Relaxed point defects in SbGa8As7 (Pmm2)

Each is one defect in a periodic cell, named by the atoms that it adds and removes. Nearby atoms may have rearranged, and its site needn't be the most stable one. Unless it was free, the lattice is the bulk crystal's, which may come from another functional.

One As vacancy (As27Ga32Sb4, charge +3), relaxed in r2SCAN:
63
Lattice="-8.0956 0 5.721 8.0956 0 5.721 0 16.2048 0" pbc="T T T"
As 0.003 8.125 0.001
As 0 12.053 0.004
Ga -2.03 4.17 1.45
Ga -2.05 16.165 1.652
As -2.101 2.127 2.836
As -2.032 6.151 2.856
As 2.026 6.153 2.907
As -2.021 10.102 2.866
As 2.026 10.076 2.881
As 2.027 13.938 2.915
As -2.042 14.047 2.858
Ga -0.043 13.958 4.238
Ga 4.095 13.961 4.238
Ga -4.111 2.191 4.277
Ga -4.053 6.18 4.257
Ga -0.038 6.18 4.261
Ga 4.091 6.18 4.26
Ga -4.051 10.094 4.257
Ga -0.002 10.086 4.268
Ga 4.053 10.087 4.27
Ga -4.051 13.992 4.266
Ga -0.447 2.174 4.565
Ga 4.492 2.171 4.565
Sb -3.983 0.012 5.726
Sb 8.033 0.01 5.726
As -4.004 4.16 5.708
As 0.012 4.205 5.726
As 4.043 4.206 5.727
As 8.054 4.161 5.703
As -4.049 8.127 5.722
As 0.003 8.122 5.728
As 4.048 8.122 5.728
As -4.044 12.054 5.727
As 0.001 12.052 5.73
As 4.049 12.054 5.731
Sb 0.036 16.137 5.715
Sb 4.02 16.135 5.721
Ga -6.072 4.549 6.87
Ga 2.027 4.113 7.149
Ga -6.07 8.141 7.12
Ga -2.025 8.139 7.119
Ga 2.025 8.129 7.134
Ga 6.074 8.139 7.12
Ga -6.07 11.998 7.104
Ga -2.02 12.063 7.116
Ga 2.025 12.103 7.126
Ga 6.072 12.063 7.116
Ga -6.071 15.699 7.058
Ga -2.013 4.167 7.168
Ga -1.994 16.168 7.367
Ga 2.024 16.199 7.365
As -1.944 2.126 8.559
As 2.028 2.121 8.57
As -2.012 6.149 8.573
As 2.025 6.116 8.568
As -2.025 10.102 8.586
As 2.026 10.117 8.575
As -2.001 14.05 8.575
As 2.025 14.087 8.601
Ga 0.068 2.189 9.997
Ga 0.006 6.181 9.976
Ga 0.004 10.092 9.977
Ga 0.004 13.992 9.986

One As vacancy (As27Ga32Sb4, charge -3), loosely relaxed in r2SCAN:
63
Lattice="-8.0956 0 5.721 8.0956 0 5.721 0 16.2048 0" pbc="T T T"
As -0.002 8.072 0.008
As 0.004 12.098 0.004
As 0.103 4.066 0.133
Sb 0.16 0.044 0.159
Ga 2.026 8.076 1.433
Ga -2.026 12.14 1.443
Ga 2.026 12.128 1.434
Ga -2.067 0.051 1.496
Ga -2.023 8.07 1.467
Ga 2.02 3.738 2.01
Ga 2.026 0.416 2.205
As -2.077 2.107 2.858
As -2.054 6.03 2.857
As 2.026 6.108 2.878
As -2.013 10.11 2.873
As 2.026 10.101 2.863
As -2.056 14.148 2.874
As 2.028 14.114 2.853
Ga 0.318 2.209 3.637
Ga 3.724 2.213 3.636
Ga -4.067 2.155 4.311
Ga -4.066 6.01 4.334
Ga 0.006 6.087 4.284
Ga 4.045 6.085 4.284
Ga -4.034 10.086 4.304
Ga 0.009 10.089 4.307
Ga 4.043 10.088 4.308
Ga -4.077 14.128 4.308
Ga 0.019 14.08 4.263
Ga 4.034 14.082 4.265
Sb 0.023 0.148 5.566
Sb 4.027 0.15 5.567
As 0.045 4.008 5.565
As 4.004 4.011 5.571
As -4.044 8.072 5.727
As -0.012 8.089 5.742
As 4.064 8.087 5.741
As -4.048 12.096 5.724
As -0.007 12.094 5.727
As 4.06 12.094 5.726
Sb -4.198 0.047 5.887
As -4.145 4.065 5.859
Ga -1.964 4.019 7.034
Ga 6.013 4.023 7.03
Ga 2.023 4.059 7.046
Ga 2.026 12.125 7.138
Ga 2.024 0.042 7.22
Ga -1.979 0.056 7.224
Ga -2.022 8.071 7.186
Ga 2.026 8.076 7.166
Ga -2.019 12.138 7.161
As -1.968 2.108 8.586
As 2.026 2.114 8.58
As -1.99 6.03 8.576
As 2.026 6.044 8.574
As -2.032 10.109 8.594
As 2.025 10.108 8.595
As -1.989 14.146 8.591
As 2.026 14.139 8.56
Ga 0.023 2.155 10.031
Ga -0.012 10.087 10.027
Ga 0.03 14.126 10.026
Ga 0.02 6.012 10.054

One As vacancy (As27Ga32Sb4, charge +1), loosely relaxed in r2SCAN:
63
Lattice="-8.0956 0 5.721 8.0956 0 5.721 0 16.2048 0" pbc="T T T"
Sb 0.022 0.001 0.083
Ga -2.02 4.073 1.471
Ga -2.089 16.177 1.56
Ga 1.74 0.39 2.08
As -2.001 6.11 2.849
As -2.006 2.048 2.866
As 2.053 6.17 2.874
As -2.035 10.115 2.861
As 2.017 10.162 2.866
As -2.101 14.116 2.933
As 1.95 14.163 2.866
Ga 0.242 1.857 3.933
Ga -4.034 6.138 4.247
Ga 4.128 6.12 4.222
Ga 3.994 13.982 4.193
Ga -4.023 2.092 4.3
Ga 0.012 6.057 4.284
Ga -4.056 10.106 4.276
Ga -0.008 10.068 4.272
Ga 4.044 10.086 4.274
Ga -0.031 13.976 4.285
Ga -4.131 14.107 4.375
Ga 4.45 2.132 4.495
As 0.109 3.926 5.512
As -3.965 4.113 5.684
As 8.07 4.113 5.707
As 4.068 4.165 5.714
As -8.091 8.105 5.717
As -4.04 8.111 5.715
As 0.016 8.066 5.702
As 4.06 8.086 5.703
As -0.021 12.031 5.736
As -4.071 12.088 5.744
As 4.023 12.072 5.715
As 8.052 12.075 5.743
Sb 3.948 16.123 5.71
Sb -0.053 16.155 5.722
Sb -4.292 0.1 5.978
Ga -6.038 4.508 6.862
Ga -1.901 4.05 7.047
Ga 2.005 4.064 7.084
Ga -2.002 8.113 7.12
Ga 2.029 8.095 7.135
Ga 6.073 8.122 7.132
Ga -6.063 8.188 7.125
Ga -2.036 12.106 7.142
Ga 2.009 12.105 7.131
Ga -6.108 12.164 7.123
Ga 6.018 12.135 7.16
Ga -2.096 16.175 7.305
Ga 1.942 16.2 7.353
As -1.911 2.09 8.546
As -1.96 6.067 8.503
As 2.033 6.067 8.549
As 2.076 2.114 8.579
As -2.032 10.1 8.577
As 2.018 10.105 8.579
As -2.021 14.089 8.611
As 2.005 14.092 8.609
Ga 0.089 2.118 10.002
Ga 0.02 6.133 9.978
Ga -0.014 10.096 9.996
Ga 0.004 14.033 10.021

One As vacancy (As27Ga32Sb4, charge -1), loosely relaxed in r2SCAN:
63
Lattice="-8.0956 0 5.721 8.0956 0 5.721 0 16.2048 0" pbc="T T T"
Sb 0.28 0.118 0.285
Ga 1.979 8.116 1.414
Ga -1.981 12.112 1.44
Ga -1.925 0.038 1.645
Ga 1.624 3.92 1.789
Ga 2.409 0.337 2.087
As -2.155 6.009 2.85
As -2.071 2.167 2.867
As 1.92 6.142 2.873
As -2.02 10.089 2.862
As 2.027 10.118 2.866
As -1.963 14.102 2.9
As 2.14 14.122 2.873
Ga 0.252 2.536 3.754
Ga 3.87 1.775 3.896
Ga 3.964 6.047 4.248
Ga -4.088 2.184 4.316
Ga -0.097 6.151 4.287
Ga -4.034 10.08 4.293
Ga 0.002 10.106 4.285
Ga 4.049 10.063 4.291
Ga 4.145 14.001 4.27
Ga -4.02 14.051 4.261
Ga 0.11 14.091 4.265
Ga -4.155 6.015 4.368
Sb 0.187 0.236 5.453
As 3.861 3.909 5.469
As -0.076 4.132 5.661
As 7.987 4.133 5.721
As 4.016 8.049 5.71
As -4.083 8.081 5.73
As -0.049 8.13 5.742
As 8.046 8.095 5.726
As 4.1 12.043 5.739
As -8.05 12.094 5.743
As -3.997 12.084 5.729
As 0.038 12.108 5.716
Sb -4.015 0 5.761
Sb 4.163 16.143 5.757
As -4.289 4.029 5.929
Ga 5.87 4.015 6.981
Ga -1.837 0.056 7.137
Ga -2.103 4.033 7.109
Ga 1.954 4.057 7.051
Ga -6.012 12.131 7.146
Ga 2.048 12.116 7.137
Ga -2.065 8.101 7.168
Ga 2.002 8.081 7.15
Ga 6.01 8.055 7.171
Ga -1.959 12.16 7.163
Ga 2.06 0.027 7.262
As -1.975 2.045 8.565
As 2.012 2.115 8.58
As 1.983 6.047 8.559
As -2.072 6.065 8.565
As -2.026 10.127 8.585
As 2.03 10.105 8.589
As 2.051 14.127 8.578
As -1.882 14.186 8.592
Ga 0.014 2.137 10.039
Ga -0.043 6.105 9.986
Ga -0.007 10.099 10.011
Ga 0.111 14.136 10.101

One As vacancy (As27Ga32Sb4, charge -2, atomic moments summing to 0.6 μB), loosely relaxed in r2SCAN:
63
Lattice="-8.0956 0 5.721 8.0956 0 5.721 0 16.2048 0" pbc="T T T"
As -0.002 4.101 0.066
Sb 0.217 0.083 0.214
Ga 2.003 8.092 1.426
Ga -1.998 12.123 1.439
Ga -2.059 8.062 1.454
Ga -1.995 0.039 1.568
Ga 1.817 3.824 1.888
Ga 2.2 0.398 2.155
As -2.068 2.132 2.863
As -2.105 6.023 2.857
As 1.968 6.121 2.877
As -2.016 10.097 2.866
As 2.029 10.108 2.866
As -2.003 14.122 2.884
As 2.088 14.122 2.856
Ga 0.297 2.356 3.701
Ga 3.77 2.002 3.767
Ga -4.075 2.166 4.313
Ga -4.116 6.011 4.349
Ga -0.048 6.123 4.292
Ga 3.998 6.067 4.266
Ga -4.033 10.083 4.298
Ga 0.006 10.097 4.296
Ga 4.049 10.082 4.3
Ga -4.038 14.083 4.285
Ga 0.073 14.081 4.258
Ga 4.089 14.051 4.267
Sb 0.105 0.181 5.517
As 3.936 3.97 5.526
As -0.014 4.064 5.608
Sb 4.097 0.059 5.658
As -4.066 8.074 5.726
As -0.033 8.113 5.747
As 4.035 8.07 5.722
As 8.07 8.084 5.729
As -8.064 12.096 5.735
As -4.019 12.087 5.729
As 0.02 12.101 5.722
As 4.084 12.076 5.731
Sb -4.118 0.019 5.827
As -4.214 4.047 5.892
Ga 5.945 4.022 7.01
Ga 1.989 4.062 7.047
Ga -2.032 4.023 7.069
Ga 2.042 12.122 7.139
Ga 2.048 0.033 7.244
Ga -1.917 0.053 7.182
Ga -2.05 8.084 7.176
Ga 2.011 8.077 7.16
Ga -6.036 12.128 7.156
Ga -1.984 12.149 7.162
As -1.978 2.075 8.576
As 2.022 2.117 8.577
As -2.037 6.045 8.568
As 1.996 6.044 8.568
As -2.027 10.118 8.589
As 2.028 10.107 8.592
As 2.048 14.132 8.571
As -1.931 14.165 8.595
Ga 0.019 2.149 10.028
Ga -0.022 6.061 10.02
Ga -0.008 10.093 10.02
Ga 0.079 14.129 10.062

One As vacancy (As27Ga32Sb4, charge -4, atomic moments summing to 0.6 μB), loosely relaxed in r2SCAN:
63
Lattice="-8.0956 0 5.721 8.0956 0 5.721 0 16.2048 0" pbc="T T T"
Sb 0.156 0.04 0.114
As 0.085 4.076 0.087
Ga -2.015 12.14 1.428
Ga -2.036 0.058 1.509
Ga 2.026 8.029 1.463
Ga -2.013 8.068 1.451
Ga 2.026 12.156 1.466
Ga 2.022 3.585 1.911
Ga 2.025 0.564 2.126
As 2.026 14.188 2.825
As -1.999 2.107 2.882
As -2.02 6.047 2.855
As 2.024 6.015 2.856
As -2.015 10.108 2.865
As 2.027 10.091 2.855
As -2.03 14.137 2.864
Ga 0.424 2.219 3.745
Ga 3.614 2.219 3.744
Ga -4.028 2.158 4.27
Ga -4.035 6.016 4.313
Ga 0.025 6.069 4.297
Ga 4.023 6.069 4.295
Ga -4.038 10.086 4.308
Ga 0.012 10.088 4.303
Ga 4.041 10.087 4.304
Ga -4.052 14.125 4.289
Ga 0.035 14.09 4.261
Ga 4.017 14.091 4.261
Sb 0.012 0.131 5.608
Sb 4.039 0.13 5.611
As 0.026 4.026 5.634
As 4.024 4.028 5.634
As -8.088 8.073 5.725
As -4.052 8.07 5.724
As -0.004 8.088 5.739
As 4.056 8.087 5.739
As -8.08 12.098 5.721
As -4.059 12.096 5.721
As -0.003 12.094 5.722
As 4.057 12.094 5.722
Sb -4.193 0.043 5.841
As -4.129 4.073 5.808
Ga -1.997 4.022 7.058
Ga 6.045 4.025 7.056
Ga 2.026 4.076 7.07
Ga -2.028 12.139 7.147
Ga 2.027 12.127 7.138
Ga 2.024 0.032 7.239
Ga -2.006 0.063 7.234
Ga -2.031 8.069 7.17
Ga 2.026 8.073 7.171
As -2.049 2.109 8.607
As 2.024 2.117 8.585
As -2.024 6.047 8.575
As 2.025 6.061 8.593
As -2.029 10.109 8.587
As 2.026 10.109 8.591
As -2.014 14.137 8.582
As 2.027 14.123 8.572
Ga -0.019 2.16 9.991
Ga -0.012 6.019 10.035
Ga -0.005 10.087 10.028
Ga 0.007 14.123 10.008

One Sb vacancy (As28Ga32Sb3, charge +3), relaxed in r2SCAN:
63
Lattice="-8.0956 0 5.721 8.0956 0 5.721 0 16.2048 0" pbc="T T T"
As -0.001 4.16 0.03
As -0.001 8.102 0.026
As 0 12.043 0.03
Ga -2.29 0 1.877
Ga 2.286 0 1.877
As -1.995 2.167 2.888
As 1.994 2.169 2.889
As -2.022 6.109 2.859
As 2.02 6.108 2.858
As -2.022 10.095 2.859
As 2.02 10.095 2.858
As -1.994 14.037 2.888
As 1.995 14.035 2.889
Ga -4.049 2.232 4.287
Ga -0.001 2.191 4.324
Ga 4.047 2.233 4.287
Ga -0.001 6.133 4.267
Ga -4.043 6.151 4.265
Ga 4.04 6.15 4.266
Ga -4.042 10.052 4.264
Ga -0.001 10.071 4.267
Ga 4.04 10.053 4.266
Ga -4.047 13.971 4.286
Ga 0 14.012 4.324
Ga 4.048 13.97 4.288
Sb -4.118 -0.001 5.676
Sb 0.002 -0.001 5.73
Sb 4.119 -0.001 5.675
As -4.039 4.174 5.72
As -0.002 4.16 5.729
As 4.038 4.173 5.722
As -4.041 8.102 5.731
As -0.001 8.102 5.716
As 4.039 8.102 5.732
As -4.038 12.03 5.72
As -0.001 12.044 5.729
As 4.038 12.03 5.722
Ga -6.042 4.142 7.114
Ga 6.041 4.143 7.116
Ga -2.021 4.156 7.12
Ga 2.018 4.156 7.12
Ga -6.063 8.102 7.133
Ga -2.016 8.102 7.13
Ga 2.013 8.102 7.13
Ga 6.061 8.102 7.133
Ga -2.021 12.048 7.12
Ga 2.018 12.049 7.12
Ga -6.041 12.062 7.114
Ga 6.042 12.062 7.116
Ga -2.043 0 7.314
Ga 2.043 -0.001 7.315
As -2.066 2.116 8.562
As 2.064 2.115 8.564
As -2.028 6.115 8.591
As 2.024 6.115 8.59
As -2.027 10.089 8.59
As 2.026 10.089 8.59
As -2.065 14.089 8.563
As 2.065 14.089 8.564
Ga -0.001 2.524 9.738
Ga 0 13.68 9.738
Ga -0.002 6.165 9.984
Ga -0.001 10.04 9.984

One Sb vacancy (As28Ga32Sb3, charge -3), relaxed in r2SCAN:
63
Lattice="-8.0956 0 5.721 8.0956 0 5.721 0 16.2048 0" pbc="T T T"
Ga -1.258 0.033 1.423
Ga 1.342 16.178 1.51
As -1.98 2.064 2.847
As -2.026 6.083 2.84
As 2.018 6.075 2.838
As -2.02 10.128 2.838
As 2.024 10.123 2.838
As -1.966 14.162 2.83
As 1.982 2.07 2.86
As 1.999 14.118 2.876
Ga -4.078 2.103 4.202
Ga 4.065 2.112 4.209
Ga -4.059 14.101 4.195
Ga 4.086 14.09 4.221
Ga -0.004 2.195 4.287
Ga -4.053 6.092 4.272
Ga -0.002 6.106 4.272
Ga 4.04 6.086 4.276
Ga -4.046 10.114 4.271
Ga 0.001 10.097 4.271
Ga 4.048 10.113 4.274
Ga -0.003 14.009 4.285
Sb 0.001 -0.001 5.746
As -4.054 4.094 5.699
As 4.039 4.094 5.716
As -0.003 4.151 5.746
As -4.044 8.103 5.712
As -0.001 8.101 5.72
As 4.04 8.1 5.712
As -4.046 12.112 5.698
As -0.002 12.053 5.744
As 4.053 12.103 5.715
Sb 4.399 0.005 5.764
Sb -4.383 16.201 5.759
Ga -6.124 4.046 7.1
Ga -2.041 4.044 7.141
Ga 6.112 4.055 7.109
Ga -6.078 8.1 7.14
Ga 6.076 8.104 7.139
Ga -6.113 12.153 7.103
Ga -2.035 12.164 7.146
Ga 2.033 12.165 7.149
Ga 6.127 12.159 7.107
Ga 2.023 4.034 7.162
Ga -2.028 8.101 7.16
Ga 2.023 8.101 7.159
Ga 2.191 0 7.277
Ga -2.195 16.2 7.276
As -1.984 2.073 8.598
As 1.946 2.052 8.625
As -2.019 6.075 8.581
As 2.007 6.079 8.584
As -2.014 10.128 8.58
As 2.013 10.126 8.58
As -1.962 14.133 8.61
As 1.971 14.141 8.609
Ga -0.006 6.039 10.06
Ga 0 10.166 10.058
Ga -0.068 1.497 10.318
Ga -0.003 14.708 10.31
As -0.01 3.965 11.363
As -0.001 8.103 11.43
As 0.006 12.241 11.361

One Sb vacancy (As28Ga32Sb3, charge +1), loosely relaxed in r2SCAN:
63
Lattice="-8.0956 0 5.721 8.0956 0 5.721 0 16.2048 0" pbc="T T T"
As -0.001 8.102 0.019
As -0.001 4.135 0.05
As -0.001 12.069 0.051
Ga -1.357 -0.001 1.574
Ga 1.351 -0.001 1.567
As -1.972 2.07 2.875
As 1.978 2.072 2.873
As -2.027 6.094 2.855
As 2.025 6.094 2.856
As -2.028 10.109 2.855
As 2.025 10.11 2.855
As -1.973 14.133 2.875
As 1.977 14.131 2.874
Ga -4.016 2.102 4.295
Ga 4.015 2.101 4.293
Ga 0.004 2.232 4.305
Ga -4.038 6.12 4.285
Ga -0.002 6.119 4.273
Ga 4.035 6.119 4.289
Ga -4.038 10.085 4.285
Ga -0.002 10.085 4.272
Ga 4.034 10.086 4.289
Ga 0.003 13.972 4.306
Ga -4.016 14.101 4.296
Ga 4.015 14.104 4.294
Sb 0.003 0 5.712
As -4.042 4.116 5.709
As 4.04 4.114 5.709
As -4.04 8.102 5.731
As -0.002 8.102 5.718
As 4.036 8.103 5.733
As -4.041 12.087 5.709
As 4.039 12.091 5.71
Sb -4.36 -0.001 5.818
Sb 4.363 -0.001 5.823
As -0.001 4.166 5.757
As -0.002 12.037 5.757
Ga -2.034 4.132 7.13
Ga 2.032 4.13 7.131
Ga -6.063 8.102 7.143
Ga -2.019 8.102 7.143
Ga 2.013 8.102 7.144
Ga 6.06 8.102 7.142
Ga -2.034 12.072 7.131
Ga 2.031 12.074 7.132
Ga -6.037 4.07 7.161
Ga 6.035 4.068 7.161
Ga -6.036 12.134 7.16
Ga 6.035 12.135 7.161
Ga -2.115 0 7.257
Ga 2.117 -0.001 7.257
As -2.074 2.095 8.572
As 2.076 2.093 8.575
As -2.033 6.105 8.598
As 2.029 6.105 8.599
As -2.034 10.099 8.598
As 2.029 10.099 8.598
As -2.075 14.109 8.572
As 2.076 14.111 8.575
Ga 0 2.485 9.747
Ga 0 13.717 9.745
Ga -0.002 6.131 9.999
Ga -0.003 10.073 9.998

One Sb vacancy (As28Ga32Sb3, charge -1), relaxed in r2SCAN:
63
Lattice="-8.0956 0 5.721 8.0956 0 5.721 0 16.2048 0" pbc="T T T"
As 0.001 8.102 0.017
Ga 1.947 4.03 1.402
Ga -2.023 8.13 1.443
Ga 2.024 8.075 1.445
Ga -1.952 12.177 1.397
As 1.839 1.892 2.622
As -1.837 14.321 2.613
As -2.05 2.117 2.811
As 2.049 14.087 2.811
As 1.995 6.049 2.859
As -2.072 6.127 2.881
As 2.072 10.079 2.88
As -1.996 10.157 2.858
Ga 3.846 2.07 4.121
Ga -3.847 14.137 4.125
Ga -4.096 2.1 4.244
Ga -0.029 2.148 4.204
Ga 0.027 14.06 4.202
Ga 4.092 14.109 4.24
Ga -4.078 6.114 4.32
Ga -0.024 6.1 4.295
Ga 3.993 6.066 4.313
Ga -3.994 10.139 4.312
Ga 0.022 10.106 4.293
Ga 4.078 10.093 4.32
Sb -0.003 0.001 5.735
As 3.92 4.036 5.714
As -4.078 4.09 5.723
As -0.029 4.089 5.722
As 8.005 4.157 5.747
As -4.054 8.125 5.737
As 0 8.104 5.741
As 4.055 8.082 5.737
As -8.005 12.039 5.75
As 0.029 12.117 5.719
As 4.075 12.119 5.718
As -3.92 12.17 5.714
Sb -4.11 16.162 5.749
Sb 4.105 0.042 5.751
Ga 6.56 0.413 6.737
Ga -6.587 15.76 6.703
Ga -2.049 4.062 7.148
Ga 5.982 4.134 7.141
Ga -5.981 12.072 7.144
Ga 2.048 12.143 7.145
Ga 1.93 4.012 7.233
Ga -2.038 8.11 7.164
Ga 2.037 8.094 7.162
Ga -1.928 12.192 7.231
Ga 2.036 0.024 7.382
Ga -2.042 16.184 7.383
As -2.092 2.086 8.647
As -2.065 6.082 8.591
As 1.997 6.081 8.604
As -1.996 10.126 8.603
As 2.065 10.122 8.588
As 2.1 14.118 8.644
As 1.818 2.019 8.811
As -1.813 14.182 8.809
Ga -0.04 6.112 10.001
Ga 0.041 10.089 9.999
Ga -0.316 1.931 10.418
Ga 0.314 14.247 10.403

One Sb vacancy (As28Ga32Sb3, charge +2, atomic moments summing to 0.4 μB), relaxed in r2SCAN:
63
Lattice="-8.0956 0 5.721 8.0956 0 5.721 0 16.2048 0" pbc="T T T"
As -0.001 4.151 0.038
As -0.001 8.102 0.026
As -0.001 12.052 0.038
Ga -1.808 -0.001 1.689
Ga 1.786 -0.001 1.679
As -1.978 2.133 2.888
As 1.983 2.135 2.887
As -2.025 6.101 2.857
As 2.023 6.1 2.857
As -2.025 10.103 2.857
As 2.024 10.104 2.857
As -1.978 14.071 2.888
As 1.983 14.068 2.887
Ga -4.032 2.156 4.288
Ga 0.004 2.226 4.319
Ga 4.033 2.156 4.285
Ga -4.039 6.132 4.278
Ga -0.001 6.126 4.271
Ga 4.037 6.131 4.279
Ga -4.039 10.072 4.278
Ga -0.001 10.078 4.27
Ga 4.037 10.073 4.279
Ga -4.032 14.048 4.288
Ga 0.004 13.978 4.319
Ga 4.033 14.048 4.285
Sb 0.001 0 5.706
As -4.041 4.138 5.712
As 4.039 4.136 5.712
As -4.042 8.102 5.731
As -0.001 8.102 5.719
As 4.039 8.102 5.732
As -4.041 12.066 5.712
As 4.04 12.068 5.713
Sb -4.218 0 5.755
Sb 4.214 0 5.757
As 0 4.17 5.751
As -0.001 12.034 5.752
Ga -6.044 4.107 7.135
Ga -2.029 4.148 7.127
Ga 2.027 4.147 7.128
Ga 6.042 4.107 7.135
Ga -6.062 8.102 7.141
Ga -2.019 8.102 7.137
Ga 2.015 8.102 7.137
Ga 6.06 8.102 7.14
Ga -6.044 12.097 7.135
Ga -2.029 12.057 7.127
Ga 2.027 12.057 7.128
Ga 6.042 12.097 7.135
Ga -2.066 0 7.291
Ga 2.06 -0.001 7.296
As -2.066 2.106 8.566
As 2.069 2.105 8.571
As -2.031 6.111 8.597
As 2.029 6.112 8.597
As -2.031 10.092 8.596
As 2.029 10.092 8.597
As -2.066 14.099 8.567
As 2.069 14.098 8.571
Ga 0 2.499 9.75
Ga 0 13.705 9.751
Ga -0.001 6.149 9.991
Ga -0.002 10.054 9.991

One Sb vacancy (As28Ga32Sb3, charge -2, atomic moments summing to 0.6 μB), relaxed in r2SCAN:
63
Lattice="-8.0956 0 5.721 8.0956 0 5.721 0 16.2048 0" pbc="T T T"
Ga -1.298 0.002 1.554
Ga 1.339 -0.001 1.587
As -2.018 6.074 2.83
As 2.015 6.073 2.83
As -2.016 10.131 2.831
As 2.016 10.131 2.829
As -1.982 2.069 2.88
As 1.991 2.079 2.891
As -1.98 14.136 2.879
As 1.992 14.125 2.891
Ga -4.078 2.098 4.231
Ga 4.078 2.102 4.237
Ga -4.077 14.106 4.229
Ga 4.08 14.102 4.236
Ga -0.001 2.201 4.31
Ga -4.036 6.091 4.276
Ga -0.002 6.111 4.267
Ga 4.031 6.09 4.281
Ga -4.035 10.112 4.277
Ga 0 10.092 4.268
Ga 4.032 10.114 4.28
Ga 0.001 14.005 4.31
As -4.052 4.092 5.707
As 4.046 4.093 5.716
As -0.004 4.161 5.75
As -4.035 8.101 5.718
As -0.001 8.102 5.721
As 4.031 8.102 5.72
As -0.002 12.043 5.749
As -4.049 12.112 5.706
As 4.049 12.111 5.715
Sb -4.41 -0.001 5.783
Sb 0.002 0 5.753
Sb 4.421 -0.001 5.787
Ga -6.119 4.035 7.106
Ga 6.116 4.036 7.111
Ga -2.034 4.068 7.145
Ga 2.024 4.064 7.15
Ga -6.079 8.102 7.136
Ga 6.077 8.102 7.136
Ga -2.031 12.134 7.144
Ga 2.027 12.139 7.148
Ga -6.116 12.17 7.106
Ga 6.118 12.168 7.11
Ga -2.019 8.101 7.167
Ga 2.015 8.102 7.169
Ga -2.205 -0.001 7.252
Ga 2.205 0 7.252
As -2.004 2.067 8.575
As 1.994 2.058 8.581
As -2.025 6.078 8.595
As 2.018 6.078 8.595
As -2.024 10.125 8.595
As 2.019 10.126 8.595
As -2.002 14.136 8.575
As 1.996 14.145 8.579
Ga -0.018 1.477 10.101
Ga -0.004 6.005 10.053
Ga -0.002 10.2 10.053
Ga -0.014 14.724 10.098
As -0.003 3.887 11.361
As -0.001 8.102 11.424
As 0 12.318 11.361

One Sb vacancy (As28Ga32Sb3, charge -4, atomic moments summing to 0.6 μB), relaxed in r2SCAN:
63
Lattice="-8.0956 0 5.721 8.0956 0 5.721 0 16.2048 0" pbc="T T T"
Ga -1.287 0.01 1.219
Ga 1.332 16.196 1.273
Ga -1.982 4.037 1.403
Ga 1.976 4.035 1.398
Ga -2.016 8.103 1.429
Ga 2.014 8.101 1.431
Ga -1.977 12.169 1.403
As -1.988 2.027 2.81
As 1.991 2.036 2.819
As -2.025 6.08 2.847
As 2.021 6.077 2.847
As -2.022 10.126 2.848
As 2.023 10.126 2.847
As -1.984 14.181 2.806
As 1.995 14.165 2.822
Ga -4.044 2.092 4.195
Ga 4.04 2.094 4.199
Ga -0.004 2.173 4.241
Ga -0.002 14.031 4.24
Ga -4.038 14.112 4.194
Ga 4.045 14.11 4.2
Ga -4.048 6.077 4.288
Ga -0.002 6.098 4.284
Ga 4.04 6.074 4.292
Ga -4.045 10.127 4.288
Ga 0.001 10.106 4.284
Ga 4.043 10.129 4.291
Sb 0.001 -0.001 5.742
As -4.05 4.08 5.712
As -0.003 4.126 5.738
As 4.044 4.079 5.719
As -4.046 8.102 5.718
As -0.002 8.102 5.732
As 4.043 8.102 5.719
As -4.046 12.125 5.711
As 0 12.078 5.738
As 4.049 12.125 5.718
Sb -4.282 -0.001 5.77
Sb 4.288 0.001 5.773
Ga -6.115 12.167 7.119
Ga -2.035 4.02 7.158
Ga 2.025 4.019 7.164
Ga -2.031 8.102 7.175
Ga 2.027 8.101 7.175
Ga -2.032 12.184 7.159
Ga 2.03 12.185 7.162
Ga -2.144 -0.001 7.288
Ga 2.141 0 7.288
As -1.96 2.064 8.642
As 1.951 2.057 8.649
As -2.019 6.071 8.589
As 2.011 6.073 8.59
As -2.016 10.133 8.589
As 2.014 10.131 8.589
As -1.955 14.14 8.644
As 1.956 14.145 8.646
Ga -0.005 6.024 10.067
Ga -0.001 10.179 10.067
Ga -0.022 1.455 10.381
Ga -0.01 14.748 10.38
As -0.005 3.957 11.379
As -0.001 8.102 11.431
As 0 12.247 11.379

One Ga vacancy (As28Ga31Sb4, charge -3), relaxed in r2SCAN:
63
Lattice="-8.0956 0 5.721 8.0956 0 5.721 0 16.2048 0" pbc="T T T"
Ga -2.016 8.104 1.428
Ga -1.903 0.002 1.481
Ga 2.024 4.018 1.486
Ga 2.025 12.189 1.486
As 2.023 1.937 2.718
As 2.024 14.271 2.718
As 2.025 6.098 2.845
As 2.025 10.11 2.845
As -2.005 2.079 2.872
As -2.018 6.089 2.856
As -2.018 10.119 2.855
As -2.006 14.129 2.872
Ga 0.099 2.171 4.189
Ga 3.947 2.171 4.187
Ga 0.099 14.037 4.188
Ga 3.949 14.037 4.187
Ga -4.019 2.033 4.305
Ga -4.041 6.078 4.292
Ga 0.01 6.095 4.286
Ga 4.039 6.094 4.286
Ga -4.04 10.131 4.292
Ga 0.01 10.113 4.285
Ga 4.04 10.112 4.286
Ga -4.019 14.175 4.305
Sb -0.022 0.001 5.7
Sb 4.073 0.002 5.698
As -8.074 4.091 5.717
As -4.067 4.091 5.718
As -0.007 4.11 5.726
As 4.056 4.11 5.726
As -4.047 8.104 5.708
As -0.003 8.104 5.717
As 4.054 8.103 5.717
As -8.073 12.117 5.718
As -4.066 12.117 5.719
As -0.005 12.097 5.725
As 4.056 12.097 5.726
Sb -7.738 0.002 5.923
Sb -4.398 0.002 5.916
Ga -2.041 4.053 7.135
Ga 2.024 4.062 7.133
Ga 6.091 4.053 7.134
Ga -6.071 8.104 7.146
Ga -2.029 8.104 7.149
Ga 2.026 8.104 7.149
Ga 2.025 12.146 7.133
Ga -2.039 12.155 7.135
Ga 6.091 12.155 7.134
Ga -2.144 0.002 7.201
Ga 2.026 0.002 7.289
As -2.041 2.077 8.593
As 2.024 2.099 8.611
As -2.029 6.09 8.577
As 2.026 6.088 8.578
As -2.028 10.118 8.576
As 2.026 10.12 8.578
As -2.04 14.131 8.593
As 2.024 14.109 8.611
Ga -0.029 2.031 10.029
Ga -0.005 6.079 10.011
Ga -0.004 10.131 10.011
Ga -0.028 14.177 10.03
As 0.002 8.104 11.428
